Relaxed point defects in BaCO3 (Pnma)

Each is one defect in a periodic cell, named by the atoms that it adds and removes. Nearby atoms may have rearranged, and its site needn't be the most stable one. Unless it was free, the lattice is the bulk crystal's, which may come from another functional.

O in place of one C atom (Ba16C15O49, charge -3, atomic moments summing to 0.8 μB), loosely relaxed in r2SCAN:
80
Lattice="-6.3957 0 8.9488 -6.3957 0 -8.9488 -6.3957 -10.6634 0" pbc="T T T"
O -8.994 -5.518 -7.388
O -9.014 -2.526 -7.262
C -5.769 -1.414 -6.779
C -9.056 -6.641 -6.733
O -12.172 -7.693 -6.115
O -5.774 -0.304 -6.115
Ba -14.313 -9.336 -5.521
O -9.106 -6.613 -5.443
O -8.888 -1.402 -5.321
Ba -7.922 -4.034 -5.209
Ba -11.193 -6.65 -3.744
Ba -4.805 -1.348 -3.742
O -10.356 -9.33 -3.6
O -10.151 -4.008 -3.621
O -7.07 -7.876 -3.131
O -13.356 -10.451 -2.97
O -13.357 -8.21 -2.971
O -13.314 -5.167 -2.834
O -6.849 -5.062 -2.81
O -6.916 -2.83 -2.833
C -16.451 -9.331 -2.355
C -13.35 -9.33 -2.331
C -10.265 -9.331 -2.311
C -10.096 -4.008 -2.329
C -13.282 -4.045 -2.168
C -6.884 -3.951 -2.167
O -16.459 -10.448 -1.703
O -10.253 -10.449 -1.661
O -16.461 -8.213 -1.704
O -10.255 -8.212 -1.66
O -10.08 -5.128 -1.681
O -10.107 -2.886 -1.681
O -3.684 -2.87 -1.68
O -13.378 -9.33 -1.031
Ba -7.89 -6.997 -0.864
O -13.327 -4.068 -0.88
O -6.93 -3.929 -0.879
Ba -1.494 -1 -0.861
Ba -14.434 -6.685 -0.82
Ba -8.035 -1.321 -0.824
O -6.822 -9.33 -0.727
O -7.41 -9.333 0.646
Ba -17.554 -9.332 0.75
Ba -11.238 -9.333 0.708
Ba -11.1 -4.042 0.696
Ba -4.714 -3.95 0.697
O -12.269 -6.66 0.825
O -5.874 -1.337 0.825
O -5.676 -6.587 0.883
O -12.073 -1.41 0.884
O -15.419 -7.758 1.58
O -8.993 -2.48 1.56
O -9.023 -0.24 1.58
O -9.43 -7.666 1.743
O -9.017 -5.47 1.687
O -3.037 -0.332 1.745
C -12.286 -6.681 2.121
C -5.891 -1.316 2.121
C -5.77 -6.583 2.169
C -9.055 -1.357 2.216
C -9.127 -6.576 2.35
C -2.73 -1.421 2.352
O -12.315 -7.8 2.751
O -12.228 -5.562 2.776
O -5.805 -5.455 2.81
O -12.199 -2.542 2.812
O -5.832 -2.435 2.776
O -5.922 -0.197 2.751
O -9.106 -1.384 3.505
O -8.89 -6.596 3.626
Ba -7.922 -3.959 3.727
Ba -14.344 -9.329 3.948
Ba -11.3 -6.754 5.217
Ba -4.898 -1.243 5.214
O -10.063 -9.331 5.301
O -10.149 -3.99 5.329
O -7.073 -0.122 5.82
O -6.851 -2.935 6.138
C -10.095 -3.99 6.622
O -10.107 -5.112 7.269

Ba in place of one O atom (Ba17C16O47, charge +2), loosely relaxed in r2SCAN:
80
Lattice="-6.3957 0 8.9488 -6.3957 0 -8.9488 -6.3957 -10.6634 0" pbc="T T T"
O -9.082 -5.536 -7.267
C -5.961 -1.199 -6.879
C -8.952 -6.629 -6.594
O -12.363 -7.935 -6.239
O -5.903 -2.308 -6.243
O -5.968 -0.064 -6.24
O -9.041 -1.317 -5.385
O -8.953 -6.63 -5.306
Ba -7.977 -3.957 -5.259
Ba -14.48 -9.33 -4.907
Ba -11.218 -6.705 -3.785
Ba -4.82 -1.288 -3.79
O -10.197 -3.985 -3.622
O -10.138 -9.33 -3.535
O -13.299 -5.188 -2.902
O -6.933 -5.049 -2.921
O -6.904 -2.81 -2.902
O -13.281 -10.449 -2.732
O -13.281 -8.211 -2.732
O -6.867 -8.22 -2.684
C -16.536 -9.331 -2.277
C -13.299 -4.068 -2.269
C -10.187 -3.982 -2.333
C -6.902 -3.93 -2.269
C -10.063 -9.33 -2.243
C -13.343 -9.33 -2.082
O -10.284 -5.108 -1.689
O -10.12 -2.877 -1.667
O -3.892 -2.89 -1.689
O -16.453 -10.454 -1.641
O -10.05 -10.448 -1.588
O -16.453 -8.207 -1.641
O -10.048 -8.213 -1.588
O -13.335 -4.046 -0.971
O -6.938 -3.953 -0.972
Ba -8.149 -6.401 -0.94
Ba -1.749 -1.603 -0.941
O -13.525 -9.33 -0.805
Ba -14.374 -6.586 -0.75
Ba -7.983 -1.407 -0.743
Ba -11.198 -3.96 0.745
Ba -16.921 -9.334 0.765
Ba -11.354 -9.332 0.782
Ba -7.368 -9.332 0.769
O -5.986 -6.837 0.768
Ba -4.801 -4.032 0.751
O -12.383 -1.163 0.767
O -12.204 -6.628 0.904
O -5.81 -1.369 0.904
O -9.17 -7.79 1.628
O -9.105 -5.555 1.619
O -2.71 -2.442 1.62
O -2.775 -0.207 1.631
O -15.175 -7.75 1.717
O -9.083 -2.46 1.683
O -8.781 -0.246 1.718
C -5.96 -6.799 2.071
C -12.25 -6.622 2.197
C -5.855 -1.376 2.197
C -9.121 -6.66 2.278
C -2.726 -1.338 2.28
C -8.953 -1.367 2.356
O -5.901 -5.69 2.706
O -12.265 -5.496 2.837
O -5.869 -2.501 2.837
O -12.232 -7.739 2.854
O -5.836 -0.259 2.854
O -9.041 -6.681 3.562
O -8.953 -1.367 3.644
Ba -7.973 -4.038 3.692
Ba -14.225 -9.333 3.868
Ba -11.259 -6.643 5.236
Ba -4.867 -1.358 5.239
O -10.198 -4.012 5.326
O -10.324 -9.331 5.392
O -6.935 -2.948 6.029
O -13.265 -10.44 6.266
C -10.188 -4.015 6.615
C -13.272 -9.33 6.951
O -10.121 -5.12 7.282

Ba in place of one O atom (Ba17C16O47, charge +4), loosely relaxed in r2SCAN:
80
Lattice="-6.3957 0 8.9488 -6.3957 0 -8.9488 -6.3957 -10.6634 0" pbc="T T T"
O -9.079 -5.538 -7.304
C -6.06 -1.13 -6.948
C -8.976 -6.641 -6.658
O -12.463 -7.997 -6.31
O -5.994 -2.247 -6.326
O -6.066 -0.002 -6.313
O -8.969 -6.681 -5.37
O -8.978 -1.303 -5.297
Ba -7.966 -3.99 -5.232
Ba -14.528 -9.333 -4.891
Ba -11.239 -6.74 -3.851
Ba -4.845 -1.259 -3.851
O -10.202 -4.088 -3.619
O -9.919 -9.33 -3.423
O -13.29 -5.175 -2.967
O -6.897 -2.822 -2.967
O -13.237 -10.447 -2.761
O -13.239 -8.214 -2.761
O -6.891 -5.064 -2.848
O -6.735 -8.162 -2.471
C -16.667 -9.33 -2.291
C -13.26 -4.098 -2.273
C -10.236 -4.081 -2.327
C -6.864 -3.899 -2.273
C -9.693 -9.33 -2.156
C -13.277 -9.33 -2.107
O -16.537 -10.453 -1.662
O -10.495 -5.181 -1.689
O -10.036 -2.992 -1.661
O -4.1 -2.818 -1.69
O -9.569 -10.439 -1.494
O -9.567 -8.223 -1.494
O -13.28 -4.153 -0.973
O -6.883 -3.844 -0.974
O -13.418 -9.33 -0.825
Ba -14.358 -6.628 -0.785
Ba -7.961 -1.369 -0.787
Ba -8.278 -6.072 -0.709
Ba -1.886 -1.929 -0.707
Ba -7.598 -9.332 0.494
O -6.091 -6.919 0.691
O -12.487 -1.083 0.69
Ba -17.028 -9.33 0.792
Ba -11.36 -9.331 0.829
Ba -4.853 -4.057 0.784
Ba -11.252 -3.94 0.784
O -12.215 -6.663 0.941
O -5.82 -1.334 0.942
O -15.233 -7.762 1.629
O -9.079 -2.459 1.647
O -8.839 -0.235 1.63
O -9.129 -7.756 1.689
O -2.735 -0.241 1.69
O -9.214 -5.521 1.76
O -2.819 -2.476 1.76
C -6.06 -6.869 2.003
C -12.259 -6.63 2.229
C -5.863 -1.367 2.229
C -8.976 -1.357 2.293
C -9.121 -6.645 2.378
C -2.727 -1.352 2.379
O -5.994 -5.751 2.623
O -12.25 -7.739 2.913
O -12.261 -5.498 2.856
O -5.865 -2.499 2.856
O -5.855 -0.257 2.913
Ba -14.322 -9.329 3.592
O -8.968 -1.317 3.581
O -8.977 -6.696 3.651
Ba -7.964 -4.004 3.72
Ba -11.128 -6.491 5.2
Ba -4.732 -1.506 5.198
O -10.2 -3.91 5.329
O -10.602 -9.329 5.398
O -6.894 -2.933 6.102
C -13.06 -9.328 6.441
O -13.13 -10.495 6.479
C -10.235 -3.917 6.621
O -10.144 -8.208 7.288
O -10.035 -5.006 7.287

Ba in place of one O atom (Ba17C16O47, charge -4), relaxed in r2SCAN:
80
Lattice="-6.3957 0 8.9488 -6.3957 0 -8.9488 -6.3957 -10.6634 0" pbc="T T T"
O -6.635 -1.771 -7.671
O -8.775 -5.424 -7.305
C -11.955 -6.87 -6.892
C -8.697 -6.531 -6.629
C -6.225 -1.636 -6.464
O -12.431 -8.016 -6.153
O -6.295 -0.508 -5.84
O -8.775 -6.52 -5.334
O -9.207 -1.287 -5.302
Ba -7.997 -3.869 -5.209
Ba -14.457 -9.248 -4.992
Ba -11.224 -6.708 -4.105
O -10.25 -4.015 -3.681
Ba -4.763 -1.317 -3.71
O -10.12 -9.329 -3.577
O -13.279 -5.105 -2.97
O -13.158 -8.194 -2.791
O -7.034 -5.043 -2.841
O -6.94 -2.81 -2.799
O -13.207 -10.432 -2.748
O -6.971 -8.171 -2.746
C -16.341 -9.214 -2.626
C -10.152 -4.053 -2.389
C -10.254 -9.3 -2.287
C -13.337 -3.983 -2.333
C -6.974 -3.938 -2.163
C -13.245 -9.302 -2.127
O -16.042 -8.053 -2.107
O -16.062 -10.303 -1.999
C -6.979 -9.316 -1.932
O -10.267 -5.169 -1.752
O -10.385 -8.177 -1.675
O -9.996 -2.948 -1.726
O -10.362 -10.422 -1.637
O -3.852 -2.912 -1.593
O -13.284 -3.963 -1.039
Ba -8.173 -6.737 -0.869
O -6.99 -3.968 -0.876
Ba -1.806 -1.341 -0.925
O -13.405 -9.27 -0.84
Ba -14.174 -6.55 -0.824
Ba -8.054 -1.305 -0.729
Ba -16.731 -8.761 0.436
O -6.116 -6.943 0.73
Ba -11.171 -3.846 0.699
Ba -6.85 -9.596 0.824
Ba -11.215 -9.341 0.781
O -12.077 -6.606 0.895
Ba -4.844 -4.341 0.879
O -5.869 -1.36 0.925
O -9.25 -5.584 1.607
O -9.14 -7.824 1.667
O -14.778 -7.627 1.712
O -9.02 -2.365 1.652
O -3.011 -2.447 1.741
O -2.773 -0.219 1.678
O -8.784 -0.135 1.715
C -12.168 -6.605 2.186
C -5.889 -1.378 2.216
C -9.194 -6.685 2.282
C -8.932 -1.257 2.33
C -2.877 -1.327 2.355
O -6.135 -5.688 2.707
O -12.111 -7.721 2.842
O -12.269 -5.487 2.822
O -5.928 -2.496 2.858
O -5.825 -0.26 2.877
O -12.031 -2.651 3.062
O -9.182 -6.654 3.576
Ba -7.984 -4.112 3.599
O -8.979 -1.294 3.62
Ba -14.2 -9.297 3.919
O -10.526 -9.256 5.153
Ba -11.385 -6.642 5.283
O -10.173 -4.003 5.401
Ba -4.985 -1.219 5.428
O -7.104 -2.877 5.971
O -13.484 -10.443 6.178
C -10.14 -4.018 6.692
O -10.046 -5.14 7.33

Ba in place of one O atom (Ba17C16O47, charge +3, atomic moments summing to 0.6 μB), loosely relaxed in r2SCAN:
80
Lattice="-6.3957 0 8.9488 -6.3957 0 -8.9488 -6.3957 -10.6634 0" pbc="T T T"
O -9.083 -5.531 -7.3
C -6.026 -1.153 -6.921
C -8.977 -6.629 -6.643
O -12.385 -7.976 -6.288
O -5.976 -2.269 -6.289
O -5.991 -0.023 -6.29
O -8.966 -6.652 -5.354
O -9.046 -1.296 -5.35
Ba -7.986 -3.963 -5.25
Ba -14.457 -9.325 -4.97
Ba -11.226 -6.726 -3.827
Ba -4.828 -1.271 -3.825
O -10.217 -4.003 -3.621
O -10.008 -9.332 -3.459
O -13.307 -5.199 -2.954
O -6.911 -2.797 -2.955
O -6.917 -5.038 -2.887
O -13.239 -10.449 -2.779
O -13.24 -8.213 -2.778
C -16.524 -9.331 -2.28
C -13.281 -4.105 -2.284
C -10.236 -4.006 -2.331
C -6.884 -3.89 -2.285
C -9.849 -9.33 -2.179
C -13.276 -9.331 -2.128
O -6.722 -8.192 -2.105
O -10.439 -5.122 -1.696
O -10.084 -2.914 -1.658
O -4.045 -2.875 -1.696
O -16.444 -10.451 -1.64
O -16.444 -8.21 -1.64
O -9.774 -10.441 -1.515
O -9.773 -8.218 -1.518
O -13.3 -4.132 -0.984
O -6.902 -3.862 -0.985
O -13.409 -9.331 -0.844
Ba -14.353 -6.635 -0.779
Ba -8.242 -6.163 -0.794
Ba -1.849 -1.842 -0.801
Ba -7.96 -1.362 -0.782
Ba -7.553 -9.323 0.375
O -6.079 -6.884 0.723
O -12.476 -1.118 0.723
Ba -17.032 -9.325 0.773
Ba -11.339 -9.324 0.813
Ba -4.849 -4.054 0.777
Ba -11.245 -3.952 0.774
O -12.208 -6.648 0.938
O -5.813 -1.349 0.938
O -9.098 -7.776 1.638
O -2.704 -0.222 1.638
O -15.236 -7.753 1.654
O -9.186 -5.54 1.689
O -9.082 -2.466 1.651
O -2.791 -2.458 1.689
O -8.841 -0.243 1.655
C -6.026 -6.847 2.028
C -12.265 -6.628 2.228
C -5.87 -1.37 2.228
C -9.126 -6.662 2.32
C -8.976 -1.367 2.307
C -2.731 -1.337 2.32
O -5.977 -5.729 2.658
O -12.262 -7.746 2.894
O -12.276 -5.503 2.865
O -5.881 -2.495 2.864
O -5.868 -0.252 2.894
O -9.045 -6.703 3.599
O -8.965 -1.344 3.596
Ba -14.33 -9.326 3.666
Ba -7.985 -4.044 3.701
Ba -11.209 -6.611 5.242
Ba -4.817 -1.39 5.247
O -10.218 -3.994 5.328
O -10.345 -9.331 5.392
O -6.919 -2.957 6.062
C -13.064 -9.329 6.343
C -10.238 -3.991 6.618
O -13.12 -10.468 6.841
O -10.086 -5.083 7.291

Ba in place of one O atom (Ba17C16O47, charge +1, atomic moments summing to 0.5 μB), loosely relaxed in r2SCAN:
80
Lattice="-6.3957 0 8.9488 -6.3957 0 -8.9488 -6.3957 -10.6634 0" pbc="T T T"
O -9.082 -5.531 -7.276
C -5.925 -1.241 -6.84
C -8.936 -6.623 -6.6
O -12.312 -7.869 -6.164
O -5.909 -2.371 -6.229
O -5.915 -0.129 -6.165
O -9.057 -1.302 -5.399
O -8.969 -6.622 -5.314
Ba -7.996 -3.942 -5.249
Ba -14.491 -9.33 -4.952
Ba -11.241 -6.67 -3.79
Ba -4.843 -1.329 -3.787
O -10.174 -9.33 -3.59
O -10.208 -3.972 -3.617
O -13.307 -5.149 -2.877
O -6.985 -5.083 -2.923
O -6.912 -2.848 -2.876
O -13.315 -10.449 -2.755
O -13.314 -8.213 -2.754
O -6.887 -8.204 -2.69
C -16.482 -9.331 -2.276
C -10.221 -9.33 -2.295
C -13.328 -4.02 -2.253
C -10.182 -3.98 -2.329
C -6.932 -3.978 -2.253
C -13.357 -9.331 -2.1
O -10.281 -10.453 -1.652
O -10.281 -8.208 -1.652
O -10.258 -5.108 -1.688
O -10.122 -2.875 -1.66
O -3.863 -2.89 -1.687
O -16.379 -10.455 -1.645
O -16.378 -8.207 -1.646
Ba -8.182 -6.556 -0.99
O -13.356 -3.986 -0.958
O -6.961 -4.012 -0.958
Ba -1.789 -1.443 -0.991
O -13.5 -9.331 -0.818
Ba -14.347 -6.578 -0.753
Ba -7.954 -1.422 -0.752
Ba -11.186 -3.975 0.735
Ba -4.794 -4.024 0.732
Ba -16.853 -9.328 0.752
Ba -11.308 -9.329 0.762
Ba -7.168 -9.329 0.779
O -5.923 -6.822 0.81
O -12.317 -1.178 0.809
O -12.181 -6.628 0.905
O -5.786 -1.37 0.906
O -9.101 -7.807 1.609
O -9.106 -5.57 1.606
O -2.712 -2.428 1.607
O -2.706 -0.191 1.609
O -15.116 -7.736 1.714
O -9.081 -2.466 1.674
O -8.721 -0.261 1.715
C -5.926 -6.757 2.109
C -12.24 -6.626 2.2
C -5.844 -1.371 2.201
C -9.104 -6.676 2.261
C -2.71 -1.321 2.261
C -8.936 -1.374 2.35
O -5.91 -5.627 2.719
O -12.289 -5.504 2.841
O -5.892 -2.494 2.841
O -12.204 -7.744 2.852
O -5.808 -0.253 2.853
O -9.055 -6.695 3.549
O -8.969 -1.377 3.636
Ba -7.997 -4.055 3.697
Ba -14.199 -9.331 3.943
Ba -11.29 -6.677 5.272
O -10.208 -4.024 5.332
Ba -4.896 -1.317 5.272
O -10.295 -9.33 5.397
O -6.988 -2.914 6.027
O -13.284 -10.457 6.259
C -10.182 -4.017 6.621
C -13.373 -9.331 7.013
O -10.12 -5.122 7.289

C in place of one O atom (Ba16C17O47, charge -2), loosely relaxed in r2SCAN:
80
Lattice="-6.3957 0 8.9488 -6.3957 0 -8.9488 -6.3957 -10.6634 0" pbc="T T T"
O -9.035 -5.502 -7.305
O -9.068 -2.461 -7.246
C -9.052 -6.633 -6.666
C -5.838 -1.401 -6.726
O -12.285 -7.727 -6.098
O -5.89 -0.27 -6.098
O -5.849 -2.511 -6.048
O -9.063 -6.628 -5.37
Ba -14.354 -9.33 -5.268
O -9.017 -1.343 -5.303
Ba -7.983 -3.996 -5.185
Ba -11.221 -6.663 -3.709
Ba -4.824 -1.334 -3.71
O -10.262 -9.33 -3.579
O -10.195 -3.982 -3.574
O -13.335 -10.45 -2.839
O -13.336 -8.211 -2.839
O -13.349 -5.141 -2.818
O -6.934 -5.095 -2.806
O -6.954 -2.857 -2.819
C -16.433 -9.33 -2.305
C -10.234 -9.331 -2.283
C -10.164 -3.99 -2.279
C -13.33 -9.33 -2.191
C -13.322 -4.02 -2.16
C -6.926 -3.978 -2.161
O -16.398 -10.45 -1.665
O -16.398 -8.211 -1.664
O -10.263 -10.453 -1.641
O -10.263 -8.209 -1.639
O -10.204 -5.111 -1.64
O -10.137 -2.87 -1.628
O -3.807 -2.887 -1.639
O -13.366 -9.331 -0.898
O -13.331 -4.031 -0.872
O -6.934 -3.967 -0.872
C -6.951 -9.332 -0.79
Ba -7.963 -6.814 -0.766
Ba -1.568 -1.18 -0.77
Ba -14.412 -6.664 -0.741
Ba -8.016 -1.333 -0.741
Ba -17.635 -9.33 0.691
Ba -11.159 -9.33 0.752
Ba -11.147 -4.03 0.767
Ba -4.752 -3.969 0.769
O -12.226 -6.664 0.899
O -5.727 -6.559 0.943
O -12.122 -1.438 0.943
O -5.83 -1.335 0.9
O -15.409 -7.744 1.636
O -9.035 -2.493 1.643
O -9.013 -0.253 1.636
O -9.16 -7.771 1.71
O -9.068 -5.536 1.703
O -2.764 -0.226 1.71
C -12.274 -6.678 2.193
C -5.839 -6.595 2.223
C -5.878 -1.321 2.194
C -9.052 -1.363 2.283
C -9.098 -6.653 2.352
C -2.702 -1.344 2.352
O -12.261 -7.801 2.828
O -12.287 -5.56 2.845
O -5.89 -2.438 2.847
O -5.866 -0.197 2.828
O -5.851 -5.486 2.9
O -9.018 -6.653 3.645
O -9.062 -1.368 3.579
Ba -14.384 -9.332 3.81
Ba -7.982 -4 3.765
Ba -11.314 -6.76 5.292
Ba -4.918 -1.237 5.29
O -10.13 -9.331 5.351
O -10.196 -4.017 5.376
O -13.394 -10.471 5.982
O -13.394 -8.191 5.982
O -6.934 -2.903 6.143
C -10.164 -4.008 6.67
C -13.352 -9.331 6.805
O -10.136 -5.129 7.322

C in place of one O atom (Ba16C17O47, charge -1, atomic moments summing to 0.5 μB), relaxed in r2SCAN:
80
Lattice="-6.3957 0 8.9488 -6.3957 0 -8.9488 -6.3957 -10.6634 0" pbc="T T T"
O -9.05 -5.514 -7.297
C -9.055 -6.639 -6.654
C -5.863 -1.361 -6.741
O -12.272 -7.76 -6.098
O -5.868 -2.478 -6.081
O -5.878 -0.236 -6.099
O -9.048 -6.64 -5.36
O -9.029 -1.344 -5.327
Ba -14.366 -9.33 -5.247
Ba -7.982 -3.992 -5.191
Ba -11.227 -6.659 -3.711
Ba -4.83 -1.338 -3.713
O -10.222 -9.331 -3.577
O -10.188 -3.994 -3.566
O -13.336 -10.451 -2.834
O -13.338 -8.21 -2.835
O -13.33 -5.118 -2.808
O -6.948 -5.12 -2.804
O -6.934 -2.88 -2.809
C -16.467 -9.331 -2.277
C -10.201 -9.33 -2.283
C -10.142 -3.998 -2.274
C -13.332 -9.331 -2.187
C -13.33 -3.996 -2.158
C -6.934 -4.002 -2.158
O -16.441 -10.451 -1.636
O -10.227 -10.453 -1.639
O -16.441 -8.21 -1.635
O -10.228 -8.208 -1.639
O -10.148 -5.12 -1.628
O -10.136 -2.878 -1.623
O -3.753 -2.879 -1.628
O -13.37 -9.331 -0.894
O -13.364 -3.998 -0.867
O -6.968 -3.999 -0.867
C -6.947 -9.33 -0.84
Ba -8.029 -6.745 -0.756
Ba -1.635 -1.253 -0.758
Ba -14.41 -6.659 -0.742
Ba -8.014 -1.339 -0.743
Ba -17.536 -9.331 0.773
Ba -11.168 -9.33 0.754
Ba -11.166 -4.008 0.772
Ba -4.771 -3.989 0.772
O -12.219 -6.658 0.904
O -5.79 -6.621 0.92
O -12.187 -1.376 0.921
O -5.824 -1.34 0.904
O -15.417 -7.754 1.646
O -9.02 -0.243 1.645
O -9.129 -7.773 1.685
O -9.069 -5.536 1.675
O -9.05 -2.482 1.65
O -2.674 -2.461 1.675
O -2.735 -0.224 1.687
C -12.268 -6.667 2.198
C -5.861 -6.636 2.207
C -5.873 -1.33 2.198
C -9.091 -6.652 2.328
C -9.054 -1.358 2.294
C -2.697 -1.345 2.329
O -12.263 -7.791 2.835
O -5.869 -0.206 2.834
O -12.276 -5.55 2.851
O -5.868 -5.519 2.866
O -5.879 -2.448 2.851
O -9.028 -6.652 3.621
O -9.047 -1.356 3.588
Ba -14.376 -9.332 3.776
Ba -7.98 -4.003 3.757
Ba -11.274 -6.718 5.275
Ba -4.878 -1.28 5.274
O -10.153 -9.331 5.378
O -10.188 -4.005 5.382
O -13.38 -10.472 6.015
O -13.38 -8.189 6.015
O -6.949 -2.878 6.143
C -13.348 -9.331 6.741
C -10.141 -4.001 6.674
O -10.134 -5.121 7.325
